Relaxed crystal structures

Rb2Ca2TeO6 (C2/m), relaxed in r2SCAN:
{"group": "C2/m", "cell": {"a": 5.881, "b": 9.926, "c": 6.839, "beta": 107.46}, "sites": [["Rb", "4g", 0, 0.1733, 0], ["Ca", "4h", 0, 0.336, 0.5], ["Te", "2c", 0, 0, 0.5], ["O", "4i", 0.218, 0, 0.3334], ["O", "8j", 0.1966, 0.1427, 0.6656]]}

CaO (P63/mmc), relaxed in r2SCAN:
{"group": "P6_3/mmc", "cell": {"a": 3.32, "c": 5.814}, "sites": [["Ca", "2a", 0, 0, 0], ["O", "2c", "1/3", "2/3", 0.25]]}

CaO (P63/mmc), relaxed in r2SCAN:
{"group": "P6_3/mmc", "cell": {"a": 3.373, "c": 27.983}, "sites": [["O", "2a", 0, 0, 0], ["Ca", "4f", "1/3", "2/3", 0.0496], ["O", "4f", "1/3", "2/3", 0.5992], ["Ca", "4e", 0, 0, 0.1488], ["O", "4f", "1/3", "2/3", 0.1983], ["Ca", "2d", "1/3", "2/3", 0.75]]}

Ca3O2Te (P-3m1), relaxed in r2SCAN:
{"group": "P-3m1", "cell": {"a": 3.727, "c": 9.423}, "sites": [["Ca", "1a", 0, 0, 0], ["O", "2d", "1/3", "2/3", 0.1385], ["Ca", "2d", "1/3", "2/3", 0.7229], ["Te", "1b", 0, 0, 0.5]]}
